Relaxed structures from a DFT study of an O vacancy in amorphous In-Ga oxide (In:Ga = 1:2)

They can include metastable forms and reference structures, such as a clean host or a free molecule. Learned potentials proposed many of the starting structures, and made any amorphous part.

A periodic cell (Ga48In24O107, charge +2), relaxed in r2SCAN:
179
Lattice="13.1035 0 0 0 13.1035 0 0 0 13.1035" pbc="T T T"
O 3.388 12.736 0.043
O 5.427 1.193 0.106
O 3.454 2.857 0.09
Ga 4.314 6.139 0.108
O 3.146 9.86 0.079
In 9.63 9.966 0.115
O 0.475 8.165 0.296
O 7.88 6.984 0.849
Ga 3.518 1.223 1.007
O 8.562 2.805 0.963
O 0.88 11.508 0.977
O 10.332 0.69 1.139
O 6.102 3.537 1.1
O 6.018 9.273 1.062
O 3.529 7.703 1.196
In 7.839 4.856 1.322
O 11.14 10.947 1.272
In 6.995 1.516 1.459
Ga 4.271 9.368 1.531
O 11.672 3.183 1.569
Ga 11.664 5.134 1.638
Ga 0.446 3 1.651
Ga 10.074 2.409 1.901
O 4.512 5.515 1.876
Ga 7.41 8.407 1.938
O 8.551 9.878 1.896
O 1.757 1.818 2.035
Ga 0.258 7.833 2.104
O 9.801 5.149 2.151
O 7.027 12.713 2.383
O 0.31 4.664 2.498
O 11.853 6.84 2.456
In 11.081 12.467 2.603
O 4.02 0.731 2.675
Ga 5.257 3.929 2.71
In 1.451 10.845 2.836
Ga 3.586 6.797 2.916
O 3.377 10.161 2.901
Ga 8.031 11.31 2.997
O 1.712 6.97 3.062
O 0.064 9.359 3.15
O 6.83 4.87 3.448
O 6.414 2.242 3.508
In 9.926 6.721 3.46
O 7.832 7.585 3.535
O 4.9 8.133 3.469
O 3.727 3.37 3.641
Ga 2.771 1.702 3.691
O 9.511 2.471 3.651
In 5.65 0.26 3.948
O 12.006 0.655 3.855
O 9.556 11.903 3.889
Ga 0.725 5.675 3.988
O 1.583 12.473 4.023
O 7.283 10.225 4.295
O 10.103 8.509 4.457
Ga 4.281 9.568 4.543
O 4.172 5.98 4.575
In 6.165 6.657 4.563
In 7.824 3.313 4.687
O 4.887 11.429 4.703
In 12.019 9.069 4.859
O 1.386 1.857 4.963
Ga 8.36 8.872 5.046
Ga 0.299 0.268 5.111
O 12.803 6.792 5.078
In 10.804 1.963 5.181
Ga 3.536 4.393 5.186
O 3.971 0.897 5.252
O 12.123 3.721 5.268
O 1.691 4.689 5.28
O 9.905 5.571 5.286
O 7.096 12.852 5.42
O 11.73 11.126 5.521
O 2.715 9.858 5.583
In 3.017 12.054 5.554
Ga 9.921 11.537 5.692
Ga 6.407 11.078 5.804
Ga 0.691 3.245 5.931
O 5.522 9.246 5.973
O 7.544 7.45 6.079
O 8.895 2.265 6.282
O 7.282 4.742 6.312
Ga 11.391 5.072 6.333
O 12.185 0.987 6.408
O 8.894 10.122 6.388
O 4.547 3.64 6.491
Ga 8.633 5.999 6.576
O 1.174 12.456 6.638
Ga 4.549 1.794 6.746
Ga 0.393 7.288 6.775
O 12.757 8.956 6.775
Ga 7.839 0.673 6.877
O 9.493 12.773 6.953
O 5.042 6.506 7.228
O 2.134 7.646 7.273
In 12.899 11.004 7.348
Ga 2.773 9.534 7.41
O 6.132 1.326 7.523
O 12.614 5.863 7.527
Ga 5.803 8.246 7.475
O 3.607 11.627 7.527
O 6.662 11.272 7.637
O 10.726 3.978 7.7
Ga 6.081 4.967 7.732
O 0.57 2.952 7.759
O 9.701 6.301 7.999
Ga 3.321 6.436 7.969
Ga 12.706 1.426 8.113
O 3.253 1.486 8.061
O 2.484 4.827 8.107
Ga 8.257 10.237 8.173
Ga 9.638 2.619 8.312
O 4.239 8.973 8.458
O 1.447 10.242 8.548
Ga 2.51 12.892 8.467
O 7.142 8.783 8.579
O 8.386 1.277 8.704
O 9.779 9.189 8.939
O 11.629 11.43 8.937
O 11.098 1.523 8.976
O 5.559 3.82 9.021
In 0.484 4.694 8.988
O 7.067 6.031 9.013
O 0.715 0.242 9.066
In 5.133 11.27 9.064
In 10.025 12.868 9.096
In 3.534 3.268 9.16
Ga 10.434 5.057 9.346
In 8.674 7.504 9.356
O 8.614 11.441 9.524
In 6.519 1.887 9.592
O 9.104 3.777 9.743
O 3.682 6.627 9.793
Ga 11.017 9.993 9.961
O 3.435 12.237 9.984
O 11.959 4.187 10.186
Ga 1.072 9.731 10.249
O 0.576 6.366 10.378
Ga 4.105 8.421 10.372
O 6.247 12.803 10.445
O 12.518 9.002 10.524
O 2.157 4.039 10.605
O 10.258 6.471 10.637
O 4.612 2.178 10.72
O 5.157 9.931 10.71
Ga 2.284 5.94 10.834
Ga 0.624 0.141 10.899
In 6.4 5.875 10.924
O 2.338 8.654 11.017
Ga 7.88 12.104 11.079
O 9.25 0.243 11.284
O 7.768 7.642 11.284
In 4.388 0.247 11.434
O 2 1.18 11.36
O 1.027 11.345 11.38
O 7.096 2.674 11.478
Ga 8.77 3.388 11.555
O 10.737 10.75 11.62
In 12.127 7.208 11.687
O 5.084 7.477 11.885
O 12.224 0.18 11.965
Ga 2.039 2.86 12.037
Ga 11.975 3.851 11.997
O 10.466 2.732 12.087
O 5.086 4.842 12.069
In 6.469 9.15 12.087
O 8.301 5.075 12.259
Ga 9.097 6.805 12.35
O 7.847 10.71 12.273
Ga 10.546 0.885 12.383
Ga 5.343 2.997 12.419
O 2.555 6.268 12.575
O 0.425 3.208 12.842
O 10.385 8.035 12.819
In 12.374 11.282 12.763
O 11.768 5.449 12.902
Ga 2.26 8.15 12.895
Ga 2.26 11.395 12.867

A periodic cell (Ga48In24O107, charge +2), relaxed in r2SCAN:
179
Lattice="13.1035 0 0 0 13.1035 0 0 0 13.1035" pbc="T T T"
O 5.307 1.333 0.096
O 3.31 3.154 0.126
O 3.25 9.823 0.052
In 9.626 9.992 0.098
O 3.377 12.778 0.062
Ga 3.853 5.041 0.306
O 0.536 8.054 0.298
O 7.989 6.953 0.92
Ga 3.465 1.316 0.991
O 8.508 2.789 0.991
O 0.917 11.427 1
O 10.314 0.696 1.117
O 6.01 9.23 1.075
O 6.056 3.597 1.155
In 7.831 4.844 1.325
O 11.152 10.953 1.273
O 3.321 7.735 1.396
In 6.92 1.55 1.49
Ga 0.425 2.968 1.6
O 11.657 3.144 1.576
Ga 11.645 5.094 1.642
Ga 4.267 9.286 1.583
Ga 10.036 2.405 1.903
Ga 7.417 8.396 1.928
O 8.54 9.888 1.872
O 1.778 1.818 1.994
O 4.289 5.338 2.034
Ga 0.277 7.753 2.109
O 9.79 5.082 2.176
O 0.328 4.628 2.446
O 7 12.731 2.363
O 11.846 6.785 2.483
O 4.059 0.816 2.641
In 11.072 12.484 2.584
Ga 5.29 3.865 2.867
O 3.433 10.236 2.91
In 1.459 10.756 2.865
Ga 3.497 6.766 2.993
Ga 8.021 11.32 2.97
O 0.047 9.295 3.145
O 1.619 6.916 3.211
In 9.882 6.711 3.428
O 6.799 4.895 3.549
O 7.798 7.595 3.549
O 4.864 8.107 3.49
O 6.414 2.266 3.564
Ga 2.783 1.697 3.711
O 9.496 2.463 3.659
O 3.723 3.333 3.751
O 11.992 0.647 3.863
O 9.553 11.896 3.867
In 5.642 0.248 3.951
Ga 0.63 5.566 4.017
O 1.53 12.4 4.048
O 7.287 10.236 4.276
O 10.085 8.505 4.428
Ga 4.292 9.57 4.544
In 6.122 6.7 4.636
In 7.86 3.37 4.736
O 4.131 5.992 4.669
O 4.902 11.429 4.724
In 11.976 9.098 4.837
O 1.37 1.812 4.942
Ga 8.349 8.874 5.037
Ga 0.277 0.237 5.118
O 3.946 0.845 5.229
In 10.817 1.983 5.172
O 12.143 3.72 5.236
O 12.667 6.601 5.176
Ga 3.491 4.395 5.263
O 1.647 4.641 5.299
O 9.888 5.564 5.255
O 7.13 12.852 5.381
O 11.727 11.142 5.531
In 3.003 12.021 5.538
O 2.714 9.842 5.571
Ga 9.908 11.55 5.676
Ga 6.433 11.081 5.789
Ga 0.679 3.183 5.942
O 5.549 9.223 5.956
O 7.564 7.461 6.096
O 8.91 2.275 6.278
Ga 11.467 5.156 6.254
O 12.212 1.022 6.413
O 7.34 4.744 6.445
O 8.894 10.128 6.381
O 4.441 3.571 6.553
Ga 8.682 6.027 6.578
Ga 4.524 1.743 6.723
O 12.794 8.949 6.705
O 1.181 12.451 6.695
Ga 0.393 7.268 6.791
Ga 7.847 0.673 6.852
O 9.503 12.788 6.936
O 5.117 6.515 7.281
O 2.139 7.652 7.251
Ga 2.769 9.547 7.411
In 12.89 10.976 7.364
O 6.102 1.232 7.489
Ga 5.819 8.283 7.498
O 3.586 11.588 7.511
O 10.711 4.055 7.62
O 12.576 5.918 7.628
O 6.671 11.277 7.614
O 0.579 2.963 7.775
Ga 6.222 5.067 7.91
O 3.232 1.464 8.044
O 2.483 4.88 8.05
O 9.681 6.388 8.028
Ga 3.36 6.475 7.963
Ga 12.697 1.453 8.139
Ga 9.635 2.678 8.245
Ga 8.267 10.247 8.18
O 4.234 8.959 8.442
Ga 2.442 12.888 8.405
O 7.152 8.803 8.609
O 1.431 10.21 8.574
O 8.386 1.317 8.662
O 11.071 1.573 8.946
O 11.624 11.451 8.934
In 3.564 3.314 9.032
O 5.608 3.766 8.978
In 0.514 4.722 8.995
O 9.78 9.225 8.973
In 5.135 11.389 9.023
O 0.698 0.291 9.117
In 10.021 12.903 9.082
O 7.074 6.074 9.239
Ga 10.468 5.123 9.284
In 8.676 7.54 9.445
In 6.514 1.861 9.525
O 8.583 11.492 9.505
O 9.123 3.839 9.677
O 3.697 6.642 9.784
O 3.382 12.294 9.929
Ga 11.032 10.022 9.984
O 11.955 4.205 10.149
Ga 4.127 8.516 10.346
Ga 1.1 9.717 10.298
O 0.588 6.364 10.439
O 6.228 12.886 10.445
O 2.179 4.066 10.524
O 12.527 9.032 10.562
O 4.601 2.21 10.692
O 10.275 6.488 10.666
O 5.109 10.125 10.67
Ga 2.322 5.995 10.826
Ga 0.673 0.135 10.942
O 2.349 8.595 11.046
In 6.336 6.131 11.145
Ga 7.876 12.177 11.061
O 9.29 0.269 11.237
In 4.296 0.282 11.396
O 2.036 1.199 11.448
O 7.184 2.593 11.435
O 7.835 7.788 11.408
O 1.077 11.348 11.417
Ga 8.785 3.467 11.465
O 10.747 10.796 11.63
In 12.164 7.232 11.74
O 5.099 7.708 11.739
O 12.259 0.202 11.998
Ga 1.976 2.925 11.95
Ga 11.931 3.889 11.956
O 10.436 2.764 12.075
O 5.102 4.776 12.057
In 6.412 9.328 12.076
Ga 5.52 2.972 12.25
O 8.279 5.101 12.259
O 7.834 10.831 12.304
Ga 10.557 0.911 12.367
Ga 9.148 6.826 12.388
O 2.59 6.125 12.614
O 0.374 3.213 12.791
In 12.403 11.289 12.778
O 11.717 5.449 12.913
Ga 2.368 8.052 12.942
O 10.434 8.068 12.857
Ga 2.328 11.347 12.927

A periodic cell (Ga48In24O107, charge +2), relaxed in HSE06:
179
Lattice="13.1035 0 0 0 13.1035 0 0 0 13.1035" pbc="T T T"
O 3.375 12.803 0.047
O 5.319 1.357 0.115
O 3.304 3.155 0.126
O 3.243 9.833 0.066
In 9.64 10 0.093
Ga 3.86 5.031 0.308
O 0.541 8.039 0.312
O 7.973 6.946 0.9
Ga 3.473 1.329 0.998
O 8.505 2.783 1.009
O 0.928 11.429 0.998
O 10.327 0.712 1.111
O 6.01 9.225 1.059
O 6.079 3.617 1.178
In 7.85 4.844 1.313
O 11.149 10.982 1.272
O 3.326 7.739 1.395
In 6.915 1.566 1.519
Ga 0.428 2.985 1.592
O 11.658 3.158 1.575
Ga 11.642 5.107 1.639
Ga 4.271 9.285 1.581
O 8.527 9.908 1.846
Ga 10.043 2.415 1.902
Ga 7.429 8.398 1.902
O 1.785 1.843 1.998
O 4.283 5.334 2.035
Ga 0.279 7.747 2.121
O 9.788 5.107 2.175
O 0.319 4.634 2.448
O 6.994 12.743 2.378
O 11.842 6.793 2.485
O 4.055 0.815 2.647
In 11.037 12.5 2.586
Ga 5.306 3.884 2.876
O 3.43 10.223 2.912
In 1.469 10.758 2.854
Ga 3.503 6.766 2.989
Ga 8.005 11.319 2.968
O 1.627 6.905 3.21
O 0.066 9.295 3.154
In 9.896 6.709 3.447
O 7.813 7.606 3.521
O 4.86 8.108 3.487
O 6.422 2.26 3.577
O 6.807 4.893 3.58
Ga 2.791 1.707 3.713
O 9.513 2.484 3.66
O 3.749 3.328 3.754
O 11.978 0.624 3.872
O 9.537 11.891 3.864
In 5.632 0.245 3.961
Ga 0.652 5.551 4.019
O 1.523 12.367 4.063
O 7.29 10.237 4.281
O 10.091 8.507 4.429
Ga 4.289 9.568 4.548
In 6.134 6.719 4.603
In 7.862 3.363 4.738
O 4.157 5.987 4.66
O 4.891 11.425 4.736
In 11.963 9.142 4.817
O 1.376 1.796 4.938
Ga 8.349 8.868 5.033
Ga 0.275 0.227 5.115
O 3.946 0.835 5.239
In 10.827 1.991 5.163
O 12.152 3.706 5.245
O 12.683 6.556 5.179
Ga 3.509 4.396 5.257
O 1.665 4.612 5.286
O 9.909 5.576 5.263
O 7.107 12.847 5.397
O 11.695 11.138 5.547
O 2.729 9.844 5.59
In 2.993 12.016 5.556
Ga 9.881 11.547 5.677
Ga 6.425 11.073 5.791
Ga 0.687 3.167 5.94
O 5.556 9.195 5.938
O 7.576 7.431 6.052
O 8.915 2.267 6.256
Ga 11.485 5.149 6.25
O 12.218 1.039 6.401
O 8.878 10.123 6.386
O 7.363 4.72 6.48
O 4.42 3.558 6.557
Ga 8.688 6.014 6.576
Ga 4.522 1.739 6.73
O 12.809 8.952 6.658
O 1.153 12.436 6.686
Ga 7.845 0.69 6.843
Ga 0.382 7.265 6.775
O 9.484 12.789 6.929
O 2.129 7.634 7.243
O 5.112 6.509 7.314
Ga 2.739 9.519 7.415
In 12.883 10.966 7.361
O 6.1 1.228 7.494
Ga 5.787 8.287 7.498
O 3.564 11.615 7.53
O 10.705 4.063 7.615
O 12.572 5.925 7.634
O 6.63 11.226 7.618
O 0.572 2.968 7.773
Ga 6.234 5.068 7.926
O 9.667 6.389 8.036
Ga 3.352 6.474 7.976
O 3.235 1.474 8.058
Ga 12.701 1.451 8.129
O 2.477 4.882 8.075
Ga 9.647 2.681 8.248
Ga 8.247 10.23 8.184
O 4.211 8.952 8.437
Ga 2.45 12.906 8.426
O 7.154 8.764 8.579
O 1.41 10.185 8.574
O 8.386 1.337 8.651
O 11.07 1.554 8.924
O 11.604 11.435 8.913
In 3.564 3.32 9.031
O 5.599 3.75 8.96
In 0.509 4.729 8.992
O 9.748 9.229 9.017
In 5.118 11.4 9.027
O 0.7 0.291 9.114
In 10.012 12.898 9.057
Ga 10.47 5.131 9.278
O 7.074 6.049 9.273
In 8.665 7.528 9.447
In 6.516 1.864 9.518
O 8.561 11.513 9.473
O 9.143 3.84 9.675
O 3.668 6.658 9.793
O 3.394 12.313 9.945
Ga 11.033 10.019 9.989
O 11.958 4.214 10.146
Ga 4.115 8.517 10.348
Ga 1.089 9.714 10.306
O 2.188 4.064 10.528
O 0.582 6.351 10.459
O 12.522 9.015 10.547
O 6.229 12.892 10.453
O 5.12 10.113 10.647
O 4.614 2.213 10.7
O 10.274 6.489 10.667
Ga 2.314 5.984 10.836
Ga 0.674 0.136 10.939
Ga 7.88 12.173 11.048
O 2.346 8.614 11.062
O 9.307 0.246 11.229
In 6.334 6.142 11.163
In 4.31 0.3 11.4
O 2.025 1.208 11.437
O 7.197 2.598 11.417
O 7.825 7.781 11.403
O 1.073 11.352 11.422
Ga 8.791 3.478 11.452
O 10.782 10.784 11.643
In 12.155 7.232 11.737
O 5.105 7.717 11.725
O 12.261 0.212 11.995
Ga 1.975 2.925 11.95
Ga 11.931 3.897 11.952
O 10.436 2.769 12.069
O 5.13 4.774 12.08
In 6.412 9.329 12.063
Ga 5.543 2.971 12.241
O 8.296 5.098 12.264
O 7.851 10.81 12.271
Ga 10.556 0.919 12.358
Ga 9.143 6.831 12.38
O 2.611 6.127 12.614
O 0.374 3.222 12.787
O 10.424 8.075 12.846
In 12.406 11.327 12.797
O 11.723 5.453 12.911
Ga 2.365 8.052 12.949
Ga 2.336 11.36 12.923

A periodic cell (Ga48In24O107, charge +2), relaxed in r2SCAN:
179
Lattice="13.1035 0 0 0 13.1035 0 0 0 13.1035" pbc="T T T"
O 3.422 2.847 0.045
In 9.582 9.797 0.024
O 3.341 12.736 0.023
O 5.387 1.189 0.092
O 3.078 9.887 0.084
O 0.599 8.112 0.249
Ga 4.575 6.153 0.306
O 8.519 2.869 0.835
Ga 3.465 1.234 0.965
O 6.447 6.613 0.973
O 0.786 11.492 0.976
O 10.316 0.691 1.09
O 6.01 3.512 1.127
O 5.984 9.526 1.108
O 3.667 7.732 1.221
O 10.971 10.893 1.238
In 6.943 1.573 1.446
In 7.666 4.91 1.362
O 8.604 8.595 1.369
Ga 4.221 9.483 1.491
Ga 0.389 3.107 1.62
O 11.598 3.295 1.569
Ga 11.549 5.218 1.623
Ga 10.037 2.418 1.778
O 9.637 5.484 1.897
O 1.646 1.873 1.997
O 4.192 5.323 1.969
Ga 6.873 8.145 1.975
Ga 0.31 7.836 2.057
O 11.836 6.942 2.347
O 6.969 12.809 2.41
O 0.24 4.759 2.467
In 11.052 12.446 2.538
O 3.839 0.69 2.647
In 9.77 7.404 2.668
Ga 5.136 3.873 2.75
In 1.385 10.834 2.84
O 3.302 10.11 2.92
Ga 3.587 6.773 2.955
O 1.723 7.003 3.054
O 0.013 9.346 3.11
O 6.311 2.239 3.498
O 9.462 2.502 3.505
O 6.726 4.823 3.476
O 4.947 8.074 3.494
O 7.674 7.566 3.56
Ga 2.601 1.687 3.651
O 3.64 3.277 3.712
Ga 7.892 11.941 3.696
O 11.974 0.618 3.816
In 5.452 0.314 3.903
Ga 0.731 5.698 3.972
O 9.657 12.02 4.02
O 1.531 12.459 4.015
O 10.069 8.643 4.285
O 7.312 10.286 4.271
Ga 4.239 9.517 4.515
In 7.794 3.342 4.625
O 4.12 5.956 4.664
In 6.154 6.539 4.724
O 4.841 11.403 4.667
In 12.018 8.927 4.858
O 1.299 1.8 4.976
Ga 8.344 8.871 4.978
Ga 0.216 0.206 5.122
In 10.728 1.924 5.089
O 12.869 6.849 5.057
Ga 3.474 4.341 5.229
O 3.908 0.831 5.272
O 12.062 3.629 5.274
O 1.623 4.658 5.263
O 9.925 5.502 5.267
O 7.108 12.794 5.262
O 11.819 11.058 5.51
O 2.699 9.817 5.591
In 2.959 12.012 5.554
Ga 6.298 11 5.8
Ga 10.051 11.469 5.784
Ga 0.636 3.214 5.922
O 8.785 2.156 6.029
O 5.487 9.225 5.959
O 7.574 7.521 6.127
O 7.236 4.857 6.29
Ga 11.31 4.963 6.336
O 12.078 0.919 6.412
O 8.959 10.071 6.372
O 4.444 3.534 6.516
Ga 8.701 6.046 6.473
O 1.14 12.426 6.628
Ga 4.56 1.713 6.743
Ga 7.876 0.693 6.817
Ga 0.394 7.225 6.798
O 12.705 8.873 6.82
O 9.454 12.711 6.983
O 5.123 6.507 7.26
O 2.143 7.614 7.291
In 12.946 10.917 7.345
Ga 2.807 9.489 7.412
O 6.161 1.185 7.481
O 12.602 5.764 7.496
Ga 5.853 8.256 7.472
O 3.629 11.614 7.516
O 6.675 11.259 7.578
O 0.565 2.901 7.749
O 10.673 3.879 7.753
Ga 6.239 5.055 7.869
O 9.658 6.266 8.004
Ga 3.373 6.429 7.968
O 3.292 1.426 8.088
Ga 12.726 1.353 8.08
O 2.517 4.823 8.063
Ga 8.28 10.226 8.136
O 4.287 8.968 8.445
O 1.499 10.225 8.54
Ga 2.534 12.856 8.487
O 7.154 8.801 8.613
O 8.45 1.342 8.67
Ga 9.801 2.585 8.695
O 5.652 3.729 8.916
O 9.803 9.179 8.906
O 11.638 11.376 8.898
O 0.733 0.176 9.047
In 0.56 4.668 8.987
In 5.174 11.302 9.05
O 11.212 1.408 9.138
In 3.607 3.267 9.068
In 10.033 12.793 9.084
O 7.11 6.049 9.207
Ga 10.481 5.08 9.306
In 8.687 7.52 9.36
O 8.566 11.421 9.513
In 6.567 1.88 9.589
O 3.768 6.614 9.769
Ga 11.091 9.91 9.916
O 9.201 3.819 9.955
O 3.452 12.206 9.996
O 12.006 4.177 10.151
Ga 4.213 8.436 10.345
Ga 1.167 9.723 10.251
O 0.733 6.308 10.416
O 6.271 12.848 10.432
O 10.423 6.526 10.525
O 12.615 8.971 10.472
O 2.232 4.006 10.559
O 4.628 2.183 10.687
O 5.241 9.998 10.689
Ga 0.593 0.101 10.877
Ga 2.464 5.881 10.873
O 2.444 8.658 10.998
Ga 7.882 12.111 11.078
O 9.266 0.236 11.227
In 6.557 6.005 11.17
In 4.385 0.254 11.423
O 1.949 1.16 11.351
O 8.011 7.715 11.447
O 1.002 11.318 11.374
O 7.092 2.712 11.495
O 10.72 10.642 11.57
In 12.379 7.2 11.696
Ga 8.76 3.393 11.768
O 5.196 7.596 11.798
O 12.21 0.096 11.964
Ga 2.014 2.848 11.991
Ga 11.97 3.854 11.958
O 10.504 2.697 12.118
O 5.14 4.877 12.09
In 6.516 9.225 12.135
Ga 9.498 6.695 12.165
Ga 10.564 0.848 12.333
O 7.866 10.791 12.347
Ga 5.308 3.019 12.385
O 8.388 5.187 12.351
O 2.785 6.271 12.586
O 0.416 3.258 12.813
O 11.681 5.451 12.842
O 10.652 7.959 12.797
In 12.305 11.197 12.755
Ga 2.403 8.095 12.871
Ga 2.186 11.416 12.871

A periodic cell (Ga48In24O107, charge +2), relaxed in HSE06:
179
Lattice="13.1035 0 0 0 13.1035 0 0 0 13.1035" pbc="T T T"
O 3.422 2.838 0.042
In 9.611 9.793 0
O 3.294 12.798 0.003
O 5.408 1.2 0.134
O 3.122 9.908 0.08
Ga 4.576 6.156 0.305
O 0.615 8.114 0.251
O 8.508 2.869 0.855
Ga 3.432 1.256 0.993
O 6.46 6.607 0.951
O 0.814 11.456 0.96
O 10.31 0.701 1.087
O 6.015 3.525 1.146
O 5.995 9.515 1.074
O 3.672 7.744 1.218
O 10.972 10.911 1.221
O 8.652 8.585 1.338
In 7.672 4.912 1.363
In 6.938 1.594 1.496
Ga 4.24 9.48 1.509
Ga 0.384 3.119 1.62
O 11.593 3.305 1.572
Ga 11.545 5.23 1.613
Ga 10.036 2.427 1.779
O 9.635 5.493 1.905
Ga 6.922 8.149 1.902
O 1.648 1.894 2.004
O 4.207 5.347 1.973
Ga 0.314 7.847 2.057
O 11.83 6.962 2.318
O 6.942 12.833 2.444
O 0.224 4.764 2.467
In 10.992 12.444 2.532
O 3.847 0.712 2.661
In 9.772 7.402 2.67
Ga 5.141 3.896 2.761
In 1.4 10.858 2.84
O 3.31 10.13 2.92
Ga 3.58 6.789 2.954
O 1.718 6.993 3.045
O 0.046 9.353 3.122
O 6.312 2.252 3.523
O 9.464 2.507 3.503
O 6.737 4.836 3.482
O 7.658 7.601 3.513
O 4.9 8.099 3.506
Ga 2.602 1.689 3.666
O 3.64 3.286 3.701
Ga 7.855 11.954 3.72
O 11.946 0.583 3.803
In 5.43 0.336 3.943
Ga 0.736 5.689 3.967
O 9.622 12.003 4.014
O 1.572 12.48 3.997
O 10.059 8.617 4.292
O 7.294 10.298 4.29
Ga 4.224 9.548 4.53
In 7.795 3.352 4.635
O 4.136 5.958 4.651
In 6.147 6.581 4.666
O 4.81 11.425 4.718
In 12.011 8.921 4.84
O 1.282 1.799 4.963
O 12.858 6.834 5.032
Ga 8.327 8.869 4.97
Ga 0.201 0.2 5.084
In 10.725 1.925 5.075
Ga 3.489 4.346 5.216
O 3.901 0.863 5.308
O 12.059 3.616 5.275
O 1.631 4.648 5.255
O 9.921 5.467 5.275
O 7.082 12.796 5.285
O 11.762 11 5.514
O 2.713 9.845 5.641
In 2.931 12.045 5.629
Ga 6.281 10.999 5.817
Ga 10.016 11.446 5.78
Ga 0.633 3.209 5.918
O 5.489 9.21 5.947
O 8.785 2.14 5.999
O 7.569 7.482 6.064
O 7.259 4.817 6.319
Ga 11.292 4.925 6.345
O 12.064 0.934 6.384
O 8.929 10.053 6.377
O 4.487 3.563 6.485
Ga 8.692 6.025 6.461
O 1.038 12.382 6.541
Ga 7.877 0.712 6.821
Ga 4.569 1.755 6.774
Ga 0.362 7.184 6.77
O 12.738 8.854 6.782
O 9.433 12.698 6.971
O 5.117 6.494 7.291
O 2.125 7.525 7.256
In 12.936 10.89 7.322
Ga 2.722 9.348 7.404
O 6.17 1.199 7.502
O 12.598 5.73 7.486
Ga 5.806 8.257 7.471
O 6.644 11.218 7.598
O 3.638 11.817 7.577
O 0.547 2.891 7.739
O 10.663 3.863 7.768
Ga 6.244 5.039 7.868
Ga 12.746 1.32 8.044
O 9.648 6.251 7.992
Ga 3.373 6.377 7.974
O 3.307 1.523 8.135
O 2.519 4.783 8.1
Ga 8.259 10.198 8.141
O 4.242 8.965 8.423
O 1.491 10.177 8.518
O 7.151 8.751 8.575
Ga 2.621 12.977 8.635
O 8.468 1.347 8.67
Ga 9.838 2.562 8.734
O 5.654 3.714 8.919
O 9.778 9.163 8.936
O 11.632 11.347 8.872
O 0.767 0.152 9.022
In 0.556 4.646 8.987
In 5.153 11.328 9.049
In 10.04 12.771 9.045
O 11.239 1.364 9.121
In 3.632 3.294 9.165
O 7.115 6.012 9.228
Ga 10.475 5.071 9.301
In 8.677 7.491 9.345
O 8.575 11.417 9.488
In 6.591 1.889 9.596
O 3.729 6.628 9.767
Ga 11.092 9.896 9.91
O 9.225 3.8 9.972
O 3.508 12.243 10.096
O 12.01 4.167 10.15
Ga 1.159 9.728 10.244
Ga 4.201 8.436 10.332
O 0.712 6.297 10.417
O 12.618 8.957 10.45
O 6.313 12.848 10.45
O 10.417 6.51 10.509
O 2.24 4.031 10.598
O 5.257 9.981 10.638
O 4.662 2.17 10.727
Ga 0.574 0.106 10.858
Ga 2.439 5.901 10.884
O 2.444 8.682 11.003
Ga 7.92 12.097 11.064
O 9.303 0.211 11.213
In 6.564 6.012 11.182
O 1.893 1.215 11.271
O 8.008 7.703 11.433
O 1.007 11.326 11.363
In 4.503 0.25 11.502
O 7.107 2.71 11.502
O 10.765 10.633 11.57
In 12.382 7.205 11.691
Ga 8.764 3.401 11.778
O 5.205 7.604 11.771
O 12.216 0.1 11.972
Ga 2.004 2.849 12.003
Ga 11.969 3.858 11.958
O 10.505 2.698 12.132
O 5.16 4.88 12.103
Ga 9.501 6.694 12.141
In 6.517 9.228 12.094
Ga 10.567 0.85 12.333
O 7.891 10.76 12.315
Ga 5.323 3.024 12.407
O 8.4 5.189 12.36
O 2.8 6.301 12.581
O 10.66 7.96 12.749
O 0.412 3.272 12.824
O 11.682 5.455 12.834
In 12.321 11.22 12.764
Ga 2.209 11.419 12.849
Ga 2.416 8.121 12.875
